Relaxed structures: MgSe/Zn0.375Cd0.625Se on MgSe(001)

Each layer is strained to the substrate's lattice, and an alloy is one quasirandom cell.

A superlattice of the two layers (Cd15Mg24Se48Zn9), relaxed in r2SCAN:
96
Lattice="8.3919 0 0 0 8.3919 0 0 0 35.6076" pbc="T T T"
Mg 4.196 4.127 0.746
Mg 4.196 0.047 0.789
Mg 0 0.051 0.81
Mg 0 4.131 0.795
Se 2.104 0.024 2.271
Se 6.288 0.024 2.271
Se 2.111 4.156 2.251
Se 6.281 4.156 2.251
Mg 2.101 6.281 3.704
Mg 6.291 6.281 3.704
Mg 2.102 2.096 3.768
Mg 6.29 2.096 3.768
Se 0 2.093 5.232
Se 4.196 2.093 5.239
Se 0 6.286 5.188
Se 4.196 6.287 5.194
Mg 0 4.202 6.688
Mg 4.196 4.202 6.689
Mg 0 8.375 6.688
Mg 4.196 8.374 6.689
Se 2.099 4.194 8.163
Se 6.293 4.194 8.163
Se 2.099 8.386 8.169
Se 6.293 8.386 8.168
Mg 2.103 2.098 9.643
Mg 6.289 2.098 9.643
Mg 2.103 6.287 9.64
Mg 6.289 6.287 9.64
Se 0 2.101 11.115
Se 4.196 2.108 11.136
Se 0 6.287 11.101
Se 4.196 6.279 11.122
Mg 0 4.203 12.588
Mg 4.196 4.203 12.632
Mg 0 8.381 12.572
Mg 4.196 8.382 12.586
Se 2.092 8.37 14.049
Se 6.3 8.37 14.049
Se 2.075 4.218 14.094
Se 6.317 4.218 14.094
Mg 2.074 2.079 15.508
Mg 6.318 2.079 15.508
Mg 2.073 6.315 15.585
Mg 6.319 6.315 15.585
Se 4.196 2.099 16.906
Se 0 1.998 17.006
Se 4.196 6.292 17.015
Se 0 6.407 17.115
Zn 0 0.058 18.522
Cd 0 4.158 18.535
Cd 4.196 0.047 18.56
Cd 4.196 4.146 18.557
Se 1.972 0.126 20
Se 6.42 0.126 19.999
Se 2.093 4.083 20.14
Se 6.299 4.083 20.14
Zn 2.056 2.062 21.53
Zn 6.336 2.062 21.53
Cd 2.05 6.345 21.5
Cd 6.342 6.345 21.5
Se 4.196 1.977 22.824
Se 0 2.096 22.953
Se 4.196 6.407 23.009
Se 0 6.291 23.137
Zn 0 0.042 24.364
Zn 4.196 0.046 24.355
Cd 4.196 4.141 24.371
Zn 0 4.15 24.379
Se 2.097 0.019 25.684
Se 6.295 0.019 25.684
Se 1.977 4.195 25.822
Se 6.414 4.195 25.822
Cd 2.046 2.055 27.35
Cd 6.346 2.055 27.35
Cd 2.046 6.354 27.359
Cd 6.346 6.354 27.359
Se 4.196 2.096 28.852
Se 4.196 6.3 28.902
Se 0 1.979 29.005
Se 0 6.44 29.058
Zn 0 0.049 30.514
Cd 4.196 0.03 30.477
Cd 0 4.185 30.458
Cd 4.196 4.169 30.462
Se 1.998 0.107 31.96
Se 6.394 0.107 31.96
Se 2.098 4.091 32.052
Se 6.294 4.091 32.052
Zn 2.076 2.073 33.453
Zn 6.316 2.073 33.453
Cd 2.077 6.322 33.46
Cd 6.315 6.322 33.46
Se 0 2.084 34.837
Se 4.196 2.063 34.79
Se 4.196 6.302 35.022
Se 0 6.294 35.069
